Relaxed structures from a DFT study of C on Al's site in Al7BN8 (Cm)

They can include metastable forms and reference structures, such as a clean host or a free molecule. Learned potentials proposed many of the starting structures, and made any amorphous part.

A periodic cell (Al41B6CN48, charge +1), relaxed in r2SCAN:
96
Lattice="9.7657 0 0.0055 4.8829 -9.1373 0.0027 -0.0177 0 -10.5579" pbc="T T T"
Al 9.866 -9.07 -10.494
N 3.268 -6.117 -10.514
Al 5.203 -6.103 -10.53
Al 9.876 -3.06 -10.527
Al 4.867 -3.045 -10.549
N 8.004 -2.995 -10.545
Al 0.021 -0.03 -10.541
N 7.864 -8.919 -10.281
Al 12.289 -7.574 -9.656
N 10.437 -7.546 -9.686
Al 7.394 -4.524 -9.693
Al 7.337 -1.533 -9.653
N 5.83 -7.723 -9.566
Al 2.515 -4.632 -9.642
N 10.39 -4.606 -9.641
N 5.511 -4.527 -9.618
Al 2.444 -1.505 -9.552
N 5.42 -1.51 -9.628
N 10.355 -1.515 -9.592
C 7.266 -7.923 -9.414
N 7.903 -7.458 -8.319
Al 9.83 -7.586 -7.967
Al 4.951 -4.591 -7.857
Al 9.828 -4.573 -7.872
Al 5.021 -7.658 -7.807
N 12.867 -7.543 -7.823
N 3.037 -4.736 -7.78
N 7.912 -4.395 -7.827
N 7.864 -1.646 -7.8
Al 9.762 -1.601 -7.84
Al 4.938 -1.52 -7.83
N 2.991 -1.454 -7.696
Al 7.361 -6.041 -7.104
N 10.356 -9.093 -7.025
Al 12.225 -9.133 -6.988
N 5.539 -6.114 -6.999
N 10.587 -6.114 -7.038
B 12.229 -6.095 -6.988
N 10.406 -3.08 -6.972
N 5.676 -3.049 -7.005
B 7.322 -3.04 -7.007
Al 2.473 -3.149 -6.923
N 0.829 -0.108 -6.949
B 2.295 -0.456 -6.739
N 8.005 -6.152 -5.365
N 12.737 -6.115 -5.397
N 7.846 -3.052 -5.419
N 2.94 -0.091 -5.398
Al 4.871 -6.11 -5.278
Al 9.889 -6.118 -5.283
Al 9.743 -3.073 -5.253
Al 4.865 -0.018 -5.285
N 7.977 -0.018 -5.261
N 3.114 -3.069 -5.202
Al 4.996 -3.064 -5.239
Al 0.072 -0.034 -5.198
N 10.356 -7.661 -4.367
Al 12.237 -7.662 -4.358
N 5.482 -7.614 -4.361
Al 7.36 -7.602 -4.385
N 5.488 -4.617 -4.365
Al 7.374 -4.627 -4.427
N 10.372 -4.577 -4.363
Al 7.351 -1.509 -4.36
Al 2.483 -4.572 -4.331
Al 2.476 -1.609 -4.256
N 10.361 -1.575 -4.312
N 5.467 -1.506 -4.345
Al 4.949 -7.612 -2.576
Al 9.847 -7.591 -2.58
N 7.94 -7.494 -2.552
Al 4.963 -4.552 -2.574
N 7.93 -4.648 -2.613
Al 9.844 -4.581 -2.58
N 12.798 -7.747 -2.517
N 3.044 -4.426 -2.49
Al 4.958 -1.519 -2.546
Al 9.821 -1.507 -2.538
N 7.906 -1.371 -2.514
N 3.036 -1.595 -2.41
N 5.723 -6.086 -1.769
N 5.539 -9.118 -1.691
N 10.565 -9.123 -1.699
B 12.236 -9.127 -1.712
N 10.463 -6.085 -1.72
Al 12.306 -6.093 -1.664
B 7.365 -6.007 -1.733
B 2.448 -3.03 -1.675
N 5.546 -3.041 -1.706
Al 7.388 -3.043 -1.718
N 10.594 -3.037 -1.717
Al 7.363 -9.033 -1.633
N 7.867 -5.934 -0.284
N 12.793 -9.122 -0.098
N 2.982 -3.01 -0.072
Al 9.706 -6.08 -0.033

A periodic cell (Al41B6CN48, charge -1), relaxed in r2SCAN:
96
Lattice="9.7657 0 0.0055 4.8829 -9.1373 0.0027 -0.0177 0 -10.5579" pbc="T T T"
Al 9.848 -9.065 -10.518
N 3.255 -6.102 -10.52
Al 5.242 -6.125 -10.52
Al 9.877 -3.063 -10.54
Al 0.005 -0.01 -10.535
N 7.966 -8.94 -10.437
Al 12.266 -7.551 -9.653
N 10.395 -7.543 -9.653
Al 2.521 -4.594 -9.665
N 10.395 -4.606 -9.652
Al 7.39 -4.51 -9.708
Al 7.362 -1.519 -9.663
N 5.758 -7.738 -9.579
N 5.505 -4.506 -9.637
N 5.472 -1.497 -9.645
N 10.301 -1.535 -9.63
Al 2.396 -1.308 -9.527
C 7.096 -8.443 -9.231
N 7.81 -7.904 -7.956
Al 4.991 -7.655 -7.852
Al 9.787 -7.638 -7.924
Al 4.96 -4.59 -7.872
Al 9.84 -4.573 -7.885
Al 9.799 -1.561 -7.853
Al 4.948 -1.518 -7.857
N 12.834 -7.508 -7.817
N 3.038 -4.711 -7.796
N 7.924 -4.449 -7.848
N 7.889 -1.651 -7.805
N 3.051 -1.458 -7.731
Al 7.377 -6.127 -7.102
N 10.401 -9.118 -7.005
Al 12.25 -9.131 -6.991
N 5.544 -6.114 -7.019
N 10.583 -6.112 -7.038
B 12.226 -6.095 -7.016
Al 2.492 -3.078 -6.961
N 5.696 -3.051 -7.018
N 10.415 -3.067 -6.991
B 7.327 -3.04 -7.02
N 0.798 -0.055 -6.982
B 2.426 -0.091 -7.023
N 8.016 -6.118 -5.351
N 12.749 -6.095 -5.402
N 7.862 -3.038 -5.432
N 2.98 -0.003 -5.387
Al 9.755 -9.131 -5.279
N 12.89 -9.135 -5.26
Al 4.884 -6.095 -5.297
Al 9.898 -6.097 -5.284
Al 9.763 -3.052 -5.275
Al 5.003 -3.042 -5.257
N 3.127 -3.044 -5.225
Al 0.119 -0.012 -5.243
N 5.498 -7.589 -4.37
Al 7.386 -7.579 -4.384
N 10.388 -7.634 -4.368
Al 12.263 -7.64 -4.363
N 5.499 -4.596 -4.381
Al 7.385 -4.604 -4.438
N 10.391 -4.553 -4.372
N 5.496 -1.492 -4.358
Al 7.378 -1.489 -4.369
Al 2.503 -4.544 -4.348
N 10.38 -1.556 -4.339
Al 2.502 -1.537 -4.33
Al 4.971 -7.601 -2.584
Al 9.854 -7.576 -2.585
N 7.95 -7.453 -2.564
N 7.945 -4.613 -2.634
Al 9.854 -4.564 -2.588
Al 4.971 -4.539 -2.584
Al 4.958 -1.504 -2.566
Al 9.853 -1.486 -2.559
N 12.819 -7.721 -2.524
N 3.06 -4.426 -2.509
N 3.046 -1.58 -2.466
N 7.932 -1.363 -2.526
N 5.729 -6.067 -1.776
N 5.552 -9.103 -1.696
N 10.591 -9.109 -1.725
B 12.237 -9.11 -1.719
N 10.463 -6.072 -1.718
Al 12.311 -6.075 -1.67
B 7.377 -6.003 -1.725
B 2.458 -2.99 -1.667
N 5.549 -3.022 -1.718
Al 7.395 -3.026 -1.731
N 10.598 -3.023 -1.733
Al 7.394 -9.017 -1.642
N 7.875 -5.877 -0.299
N 12.774 -9.1 -0.118
N 2.971 -2.98 -0.09
Al 9.689 -6.081 -0.026
Al 4.868 -3.011 0.003
N 8.02 -2.985 -0.004

A periodic cell (Al41B6CN48, atomic moments summing to 0.6 μB), relaxed in r2SCAN:
96
Lattice="9.7657 0 0.0055 4.8829 -9.1373 0.0027 -0.0177 0 -10.5579" pbc="T T T"
Al 9.831 -9.069 -10.498
N 3.268 -6.12 -10.519
Al 5.233 -6.116 -10.529
Al 9.882 -3.055 -10.539
Al 0.02 -0.019 -10.539
N 7.867 -8.976 -10.308
Al 12.254 -7.56 -9.656
N 10.381 -7.542 -9.657
Al 2.528 -4.625 -9.656
N 10.403 -4.601 -9.65
Al 7.395 -4.512 -9.7
Al 7.347 -1.524 -9.662
N 5.795 -7.732 -9.562
N 5.51 -4.516 -9.631
Al 2.455 -1.514 -9.593
N 5.447 -1.506 -9.649
N 10.359 -1.52 -9.615
C 7.206 -8.086 -9.342
N 7.795 -7.872 -7.999
Al 9.799 -7.631 -7.92
Al 4.957 -4.583 -7.868
Al 9.841 -4.571 -7.88
Al 4.937 -1.517 -7.857
Al 4.981 -7.64 -7.835
N 12.831 -7.51 -7.822
N 3.036 -4.712 -7.792
N 7.924 -4.45 -7.843
N 7.885 -1.651 -7.812
Al 9.798 -1.57 -7.849
N 3.019 -1.444 -7.773
Al 7.365 -6.108 -7.082
N 10.394 -9.119 -7.014
Al 12.246 -9.135 -6.99
N 5.537 -6.105 -7.013
N 10.578 -6.116 -7.04
B 12.226 -6.097 -7.008
Al 2.487 -3.08 -6.957
N 10.414 -3.068 -6.987
N 5.693 -3.043 -7.019
B 7.327 -3.036 -7.014
N 0.798 -0.053 -7.001
B 2.41 -0.105 -6.995
N 12.747 -6.097 -5.409
N 7.86 -3.036 -5.433
N 2.973 -0.005 -5.426
Al 9.757 -9.131 -5.283
N 12.887 -9.136 -5.264
Al 4.882 -6.095 -5.289
N 8.017 -6.12 -5.347
Al 9.9 -6.097 -5.28
Al 9.762 -3.05 -5.269
Al 5.006 -3.04 -5.254
N 3.129 -3.037 -5.229
Al 0.114 -0.011 -5.248
N 5.497 -7.594 -4.368
Al 7.382 -7.581 -4.386
N 10.381 -7.638 -4.366
Al 12.259 -7.643 -4.366
N 5.499 -4.595 -4.38
Al 7.385 -4.602 -4.435
N 10.391 -4.553 -4.373
Al 2.502 -4.542 -4.357
N 5.487 -1.487 -4.352
Al 7.373 -1.487 -4.369
Al 2.499 -1.538 -4.33
N 10.38 -1.549 -4.338
Al 4.961 -7.601 -2.586
Al 9.858 -7.576 -2.581
N 7.943 -4.626 -2.626
Al 9.855 -4.567 -2.591
Al 4.973 -4.542 -2.589
Al 4.961 -1.504 -2.56
Al 9.845 -1.489 -2.56
N 12.809 -7.733 -2.522
N 7.949 -7.468 -2.547
N 3.056 -4.418 -2.514
N 7.922 -1.358 -2.522
N 3.042 -1.575 -2.445
N 5.731 -6.072 -1.779
N 5.544 -9.104 -1.697
N 10.574 -9.11 -1.703
B 12.237 -9.113 -1.709
N 10.473 -6.071 -1.72
Al 12.319 -6.079 -1.675
B 7.378 -6.004 -1.732
B 2.459 -3.016 -1.695
N 5.557 -3.029 -1.724
Al 7.401 -3.029 -1.729
N 10.602 -3.026 -1.732
Al 7.374 -9.019 -1.623
N 7.88 -5.886 -0.29
N 12.785 -9.105 -0.102
N 2.996 -3.023 -0.11
Al 9.699 -6.069 -0.034
Al 4.896 -3.037 -0.008
N 8.028 -2.983 0.004

A periodic cell (Al41B6CN48, charge +1), relaxed in r2SCAN:
96
Lattice="9.7657 0 0.0055 4.8829 -9.1373 0.0027 -0.0177 0 -10.5579" pbc="T T T"
N 8.029 -9.119 -10.516
Al 9.918 -9.13 -10.517
Al 5.012 -6.112 -10.467
Al 9.774 -6.101 -10.526
N 12.909 -6.104 -10.493
N 8.004 -3.07 -10.542
Al 9.881 -3.045 -10.54
Al 9.748 -0.005 -10.5
Al 7.367 -1.581 -9.656
Al 12.365 -7.655 -9.649
Al 7.412 -7.648 -9.596
N 10.465 -7.587 -9.591
Al 2.465 -4.608 -9.631
N 10.358 -4.586 -9.611
N 5.47 -4.546 -9.625
Al 7.356 -4.55 -9.646
N 5.489 -1.559 -9.638
Al 2.494 -1.48 -9.645
N 10.375 -1.504 -9.632
N 5.514 -7.654 -9.393
N 13.315 -7.958 -8.03
C 4.986 -7.738 -7.953
Al 4.918 -4.668 -7.871
Al 9.776 -4.493 -7.853
Al 4.986 -1.515 -7.855
Al 9.792 -1.48 -7.887
N 8.007 -7.735 -7.791
Al 9.909 -7.597 -7.832
N 7.865 -4.492 -7.786
N 7.887 -1.756 -7.794
N 3.047 -1.345 -7.798
N 2.985 -4.662 -7.728
N 5.672 -8.942 -7.156
N 5.429 -6.39 -7.173
B 7.383 -9.054 -7.046
N 10.512 -9.118 -7.003
Al 7.334 -6.163 -7.014
N 10.603 -5.997 -6.966
N 5.666 -3.119 -7.016
B 7.312 -3.088 -7.007
N 10.402 -2.977 -6.987
Al 2.479 -2.941 -6.958
Al 7.489 -0.072 -7.01
B 12.071 -5.669 -6.763
N 7.854 -9.111 -5.428
N 12.701 -6.019 -5.408
N 7.841 -3.054 -5.392
Al 5.005 -9.08 -5.302
Al 9.773 -9.127 -5.293
N 12.9 -9.122 -5.255
Al 4.844 -6.153 -5.348
N 7.961 -6.091 -5.28
Al 4.993 -3.057 -5.253
Al 9.738 -3.011 -5.261
Al 9.831 -6.068 -5.218
N 3.113 -3.019 -5.238
N 5.481 -7.576 -4.355
Al 7.365 -7.577 -4.357
N 10.358 -7.619 -4.361
Al 12.233 -7.637 -4.371
N 5.461 -4.645 -4.401
Al 7.348 -4.604 -4.371
Al 2.49 -1.516 -4.362
N 5.482 -1.495 -4.368
Al 7.369 -1.486 -4.372
N 10.375 -1.492 -4.38
Al 2.473 -4.478 -4.304
N 10.355 -4.52 -4.341
Al 4.943 -7.624 -2.569
Al 9.842 -7.603 -2.567
Al 4.959 -4.585 -2.578
Al 9.821 -4.577 -2.557
Al 4.95 -1.534 -2.579
Al 9.84 -1.481 -2.575
N 12.797 -7.724 -2.533
N 7.923 -7.49 -2.519
N 7.9 -4.715 -2.521
N 3.038 -4.439 -2.492
N 3.029 -1.638 -2.512
N 7.922 -1.405 -2.537
N 5.548 -9.11 -1.668
Al 7.393 -9.126 -1.682
N 5.705 -6.116 -1.685
B 7.34 -6.104 -1.707
N 10.427 -6.088 -1.693
Al 12.272 -6.098 -1.674
N 5.538 -3.058 -1.728
Al 7.38 -3.051 -1.711
B 2.45 -3.043 -1.711
N 10.586 -3.032 -1.738
N 5.709 -0.002 -1.736
B 7.343 -0.025 -1.723
N 7.878 -0.037 -0.176
N 7.875 -6.115 -0.1
N 2.977 -3.049 -0.099
Al 4.878 -3.052 -0.005

A periodic cell (Al41B6CN48, charge -1), relaxed in r2SCAN:
96
Lattice="9.7657 0 0.0055 4.8829 -9.1373 0.0027 -0.0177 0 -10.5579" pbc="T T T"
N 8.018 -3.03 -10.55
N 7.976 -9.102 -10.494
Al 9.866 -9.115 -10.527
Al 9.887 -3.03 -10.525
Al 4.855 -9.106 -10.442
Al 4.932 -6.045 -10.396
Al 12.252 -7.546 -9.682
Al 2.454 -4.581 -9.651
N 5.525 -4.451 -9.686
Al 7.373 -4.519 -9.652
N 5.496 -1.523 -9.659
N 10.386 -7.579 -9.633
N 10.341 -4.591 -9.636
Al 2.497 -1.484 -9.618
Al 7.374 -1.547 -9.65
N 10.383 -1.503 -9.61
Al 7.301 -7.643 -9.541
N 5.382 -7.594 -9.408
C 4.625 -6.796 -8.297
Al 4.884 -4.699 -7.965
Al 9.838 -7.642 -7.859
N 12.993 -7.345 -7.888
Al 9.817 -4.575 -7.85
Al 5.009 -1.534 -7.862
N 7.958 -7.766 -7.781
N 2.979 -4.65 -7.797
N 7.896 -4.485 -7.797
N 7.934 -1.657 -7.814
Al 9.867 -1.524 -7.819
N 3.104 -1.438 -7.802
N 5.453 -6.28 -7.113
N 10.523 -9.127 -7.017
Al 12.4 -9.089 -7.021
Al 7.322 -6.178 -7.018
N 10.603 -6.11 -7.027
B 12.226 -6.025 -7.029
N 5.703 -3.108 -7.042
B 7.32 -3.086 -7.005
N 10.41 -3.083 -6.981
Al 2.488 -3.026 -6.973
B 2.424 -0.078 -6.95
N 0.938 -0.187 -6.91
N 12.742 -6.089 -5.415
N 7.863 -3.058 -5.398
N 3.043 -0.015 -5.352
N 12.929 -9.127 -5.261
Al 4.866 -6.175 -5.34
N 7.987 -6.109 -5.283
Al 9.881 -6.1 -5.274
Al 5.014 -3.075 -5.285
Al 9.765 -3.04 -5.264
Al 0.169 -0.011 -5.278
Al 4.926 -0.008 -5.299
N 3.133 -3.042 -5.246
Al 7.38 -7.603 -4.361
N 10.387 -7.637 -4.358
Al 12.269 -7.644 -4.376
N 5.483 -4.649 -4.4
Al 7.367 -4.618 -4.382
N 10.371 -4.558 -4.357
Al 2.494 -4.54 -4.38
Al 2.496 -1.551 -4.352
N 5.518 -1.517 -4.377
Al 7.399 -1.49 -4.385
N 5.499 -7.608 -4.324
N 10.376 -1.556 -4.298
Al 9.829 -7.597 -2.583
Al 4.96 -4.58 -2.588
Al 9.825 -4.571 -2.579
Al 4.957 -1.525 -2.602
N 12.794 -7.733 -2.521
Al 4.951 -7.615 -2.54
N 7.912 -7.487 -2.507
N 7.904 -4.694 -2.525
N 3.037 -4.435 -2.539
N 3.036 -1.631 -2.502
Al 9.838 -1.484 -2.53
N 7.919 -1.379 -2.518
N 5.54 -3.041 -1.753
Al 7.375 -9.122 -1.668
N 10.579 -9.128 -1.735
B 12.22 -9.129 -1.718
N 5.685 -6.091 -1.67
B 7.309 -6.101 -1.68
N 10.407 -6.084 -1.717
Al 12.25 -6.074 -1.726
B 2.455 -3.033 -1.716
Al 7.38 -3.039 -1.712
N 10.589 -3.041 -1.725
N 5.531 -9.107 -1.626
N 12.751 -9.119 -0.109
N 7.846 -6.108 -0.093
N 2.984 -3.029 -0.126
Al 9.748 -6.095 0.006
N 12.857 -6.051 -0.013
Al 4.887 -3.009 -0.03

A periodic cell (Al41B6CN48, atomic moments summing to 0.6 μB), relaxed in r2SCAN:
96
Lattice="9.7657 0 0.0055 4.8829 -9.1373 0.0027 -0.0177 0 -10.5579" pbc="T T T"
N 7.971 -9.098 -10.491
Al 9.867 -9.117 -10.526
Al 9.725 -6.093 -10.549
Al 4.965 -6.035 -10.528
N 8.002 -3.041 -10.543
Al 9.879 -3.03 -10.522
Al 14.608 -9.108 -10.445
Al 12.257 -7.556 -9.693
Al 2.457 -4.578 -9.654
N 5.479 -4.501 -9.656
N 5.492 -1.533 -9.654
N 10.394 -7.578 -9.631
N 10.343 -4.591 -9.632
Al 7.357 -4.528 -9.649
Al 7.372 -1.551 -9.646
Al 2.493 -1.482 -9.619
N 10.377 -1.491 -9.612
Al 7.311 -7.636 -9.544
N 5.338 -7.53 -9.388
C 4.679 -7.096 -8.134
Al 9.837 -7.628 -7.86
N 13.018 -7.387 -7.888
Al 4.923 -4.561 -7.9
Al 9.809 -4.575 -7.851
Al 4.998 -1.508 -7.861
N 7.955 -7.748 -7.791
N 3.022 -4.668 -7.805
N 7.876 -4.48 -7.792
N 7.935 -1.66 -7.808
Al 9.867 -1.528 -7.821
N 3.098 -1.436 -7.799
N 5.402 -6.254 -7.186
N 10.517 -9.115 -7.016
Al 12.383 -9.117 -7.006
Al 7.32 -6.175 -7.029
N 10.621 -6.103 -7.031
B 12.236 -6.002 -7.001
N 5.714 -3.068 -7.018
B 7.338 -3.066 -6.991
N 10.415 -3.087 -6.985
Al 2.49 -3.031 -6.973
N 0.932 -0.177 -6.919
B 2.421 -0.1 -6.935
N 12.744 -6.083 -5.422
N 7.868 -3.053 -5.4
N 3.041 -0.019 -5.361
N 12.927 -9.127 -5.258
Al 4.86 -6.169 -5.344
N 7.979 -6.109 -5.298
Al 9.879 -6.097 -5.277
Al 5.009 -3.055 -5.264
Al 9.771 -3.039 -5.263
Al 0.166 -0.016 -5.28
Al 4.925 -0.003 -5.294
N 3.131 -3.042 -5.247
N 5.503 -7.602 -4.351
Al 7.386 -7.604 -4.37
N 10.385 -7.63 -4.361
Al 12.265 -7.643 -4.378
N 5.488 -4.647 -4.422
Al 7.375 -4.616 -4.388
N 10.369 -4.558 -4.357
Al 2.489 -4.536 -4.375
N 5.519 -1.508 -4.365
Al 7.401 -1.487 -4.375
Al 2.495 -1.551 -4.348
N 10.376 -1.553 -4.298
Al 4.946 -7.624 -2.572
Al 9.834 -7.595 -2.583
Al 4.956 -4.569 -2.615
Al 9.829 -4.57 -2.577
Al 4.956 -1.525 -2.591
N 12.793 -7.73 -2.524
N 7.915 -7.483 -2.514
N 7.907 -4.698 -2.53
N 3.038 -4.437 -2.538
N 3.035 -1.632 -2.498
Al 9.839 -1.482 -2.528
N 7.919 -1.379 -2.511
Al 7.377 -9.117 -1.67
N 10.579 -9.127 -1.732
B 12.218 -9.135 -1.722
N 5.695 -6.093 -1.721
B 7.326 -6.102 -1.713
N 10.41 -6.083 -1.709
Al 12.252 -6.073 -1.719
N 5.538 -3.05 -1.745
B 2.45 -3.026 -1.714
Al 7.38 -3.043 -1.713
N 10.585 -3.037 -1.72
N 5.531 -9.093 -1.625
N 12.748 -9.125 -0.11
N 7.829 -6.109 -0.099
N 2.979 -3.029 -0.123
N 12.887 -6.054 0.002
Al 4.877 -3.019 -0.024

A periodic cell (Al41B6CN48, charge +1), relaxed in r2SCAN:
96
Lattice="9.7657 0 0.0055 4.8829 -9.1373 0.0027 -0.0177 0 -10.5579" pbc="T T T"
Al 0.033 -0.003 -10.554
Al 5.011 -6.076 -10.532
N 12.882 -6.118 -10.519
Al 9.894 -3.066 -10.528
N 8 -3.024 -10.522
N 3.404 -0.002 -10.543
C 4.952 -0.006 -10.525
N 10.289 -7.861 -9.779
N 5.409 -1.284 -9.781
N 5.544 -7.642 -9.65
Al 12.238 -7.638 -9.677
Al 7.359 -1.506 -9.679
Al 7.427 -7.643 -9.647
N 10.36 -4.661 -9.64
Al 2.485 -4.62 -9.643
N 5.477 -4.48 -9.643
Al 7.368 -4.522 -9.641
Al 2.547 -1.501 -9.648
N 10.43 -1.499 -9.648
Al 9.815 -7.685 -7.88
Al 4.955 -7.606 -7.873
Al 4.94 -4.568 -7.858
Al 9.823 -4.574 -7.855
Al 4.934 -1.456 -7.882
Al 9.839 -1.535 -7.871
N 7.916 -7.747 -7.806
N 12.783 -7.505 -7.834
N 3.023 -4.706 -7.803
N 7.906 -4.439 -7.801
N 7.9 -1.64 -7.835
N 3.036 -1.398 -7.807
N 10.573 -6.137 -7.054
N 5.69 -3.003 -7.057
N 5.53 -6.089 -7.007
Al 7.374 -6.092 -6.984
B 12.21 -6.109 -7.015
Al 2.491 -3.052 -6.986
N 10.412 -3.052 -7.004
B 7.327 -3.037 -7.017
N 0.815 -0.001 -7.021
B 2.441 -0.003 -6.995
N 5.541 -0.001 -6.971
Al 7.381 -0.003 -6.978
N 12.726 -6.109 -5.404
N 7.844 -3.035 -5.405
N 2.967 -0.003 -5.4
Al 4.865 -6.093 -5.285
N 8.017 -6.099 -5.261
Al 9.896 -6.121 -5.256
N 3.135 -3.043 -5.263
Al 5.015 -3.019 -5.259
Al 9.748 -3.05 -5.282
Al 0.125 -0.002 -5.258
Al 4.867 -0.002 -5.256
N 8.015 -0.003 -5.253
Al 7.367 -7.579 -4.366
N 5.49 -4.585 -4.376
Al 7.373 -4.602 -4.379
N 10.373 -4.555 -4.373
Al 2.491 -4.541 -4.382
Al 2.482 -1.563 -4.369
N 10.373 -7.664 -4.3
Al 12.257 -7.661 -4.346
N 5.482 -7.588 -4.349
N 10.364 -1.553 -4.347
N 5.49 -1.476 -4.301
Al 7.374 -1.481 -4.348
Al 4.972 -7.635 -2.562
Al 4.955 -4.556 -2.593
Al 9.837 -4.586 -2.59
Al 9.855 -1.507 -2.559
N 12.792 -7.772 -2.482
Al 9.817 -7.606 -2.52
N 7.913 -7.476 -2.517
N 7.918 -4.692 -2.525
N 3.036 -4.452 -2.528
N 3.028 -1.668 -2.519
Al 4.933 -1.535 -2.521
N 7.91 -1.371 -2.483
N 5.702 -6.083 -1.735
B 7.331 -6.086 -1.731
N 10.435 -6.091 -1.716
Al 12.273 -6.094 -1.696
B 2.448 -3.058 -1.735
N 10.584 -3.057 -1.732
N 5.551 -3.05 -1.719
Al 7.388 -3.049 -1.699
N 0.731 -0.002 -1.694
Al 2.58 -0.002 -1.711
B 7.412 -0.003 -1.625
N 5.549 -0.001 -1.445
N 7.865 -6.088 -0.119
N 2.981 -3.055 -0.122
N 7.935 -0.003 -0.124
Al 9.751 -6.146 -0.03
Al 4.867 -2.995 -0.034

A periodic cell (Al41B6CN48, charge -1), relaxed in r2SCAN:
96
Lattice="9.7657 0 0.0055 4.8829 -9.1373 0.0027 -0.0177 0 -10.5579" pbc="T T T"
Al 4.988 -6.072 -10.532
N 12.867 -6.117 -10.519
Al 9.871 -3.066 -10.528
N 7.983 -3.021 -10.52
N 3.311 0 -10.368
N 10.288 -7.787 -9.714
Al 12.197 -7.657 -9.693
N 10.345 -4.657 -9.65
Al 2.469 -4.62 -9.651
N 5.462 -4.481 -9.653
Al 7.314 -1.481 -9.696
N 5.405 -1.348 -9.719
N 5.493 -7.63 -9.634
Al 7.358 -7.633 -9.589
Al 7.351 -4.52 -9.648
Al 2.475 -1.506 -9.591
N 10.376 -1.507 -9.63
C 4.642 -0.001 -9.61
Al 9.754 -7.772 -7.897
Al 4.925 -7.593 -7.859
Al 9.809 -4.595 -7.863
Al 4.925 -4.542 -7.867
Al 9.807 -1.544 -7.855
Al 4.872 -1.365 -7.9
N 12.773 -7.503 -7.826
N 3.005 -4.695 -7.811
N 7.889 -4.445 -7.808
N 7.889 -1.638 -7.829
N 7.848 -7.727 -7.744
N 2.967 -1.414 -7.748
N 10.555 -6.142 -7.057
N 5.672 -2.994 -7.06
N 5.666 -9.136 -7.004
N 5.508 -6.068 -7.003
Al 7.352 -6.076 -6.959
B 12.183 -6.121 -7.024
Al 2.469 -3.063 -6.962
N 10.391 -3.069 -6.999
B 7.3 -3.019 -7.026
B 2.412 -0.001 -6.977
Al 7.379 -0.001 -6.962
N 5.568 0 -6.905
N 12.735 -6.1 -5.409
N 7.852 -3.039 -5.411
N 2.98 -0.001 -5.374
Al 4.871 -6.094 -5.276
Al 9.896 -6.1 -5.282
Al 5.014 -3.037 -5.284
Al 9.753 -3.044 -5.272
N 8.014 -6.083 -5.243
N 3.132 -3.055 -5.247
Al 0.142 0 -5.236
Al 4.889 0 -5.231
N 8.038 0 -5.241
N 5.525 -7.582 -4.35
N 10.381 -7.614 -4.359
Al 12.262 -7.647 -4.355
N 5.495 -4.59 -4.368
Al 7.378 -4.591 -4.362
Al 2.496 -4.547 -4.366
N 10.379 -4.547 -4.364
N 5.499 -1.522 -4.361
Al 7.381 -1.491 -4.357
Al 7.406 -7.581 -4.339
Al 2.522 -1.558 -4.342
N 10.408 -1.554 -4.347
Al 5.012 -7.631 -2.561
Al 9.897 -7.637 -2.554
Al 9.851 -4.59 -2.579
Al 4.968 -4.547 -2.582
Al 5.013 -1.501 -2.556
Al 9.896 -1.506 -2.558
N 12.875 -7.708 -2.539
N 7.958 -7.488 -2.486
N 7.933 -4.698 -2.511
N 3.051 -4.442 -2.515
N 3.075 -1.653 -2.49
N 7.994 -1.432 -2.54
N 5.824 0.001 -1.914
B 7.311 -0.002 -1.768
N 5.724 -6.08 -1.728
B 7.351 -6.095 -1.705
N 10.447 -6.093 -1.72
Al 12.287 -6.102 -1.705
N 10.606 -3.055 -1.724
B 2.468 -3.045 -1.707
N 5.563 -3.045 -1.722
Al 7.403 -3.037 -1.707
N 0.776 0 -1.676
Al 2.656 -0.002 -1.619
N 7.858 -6.098 -0.101
N 2.974 -3.042 -0.103
N 7.914 -0.001 -0.147
Al 9.753 -6.188 -0.024
Al 4.869 -2.95 -0.026
Al 0.013 0 -0.001
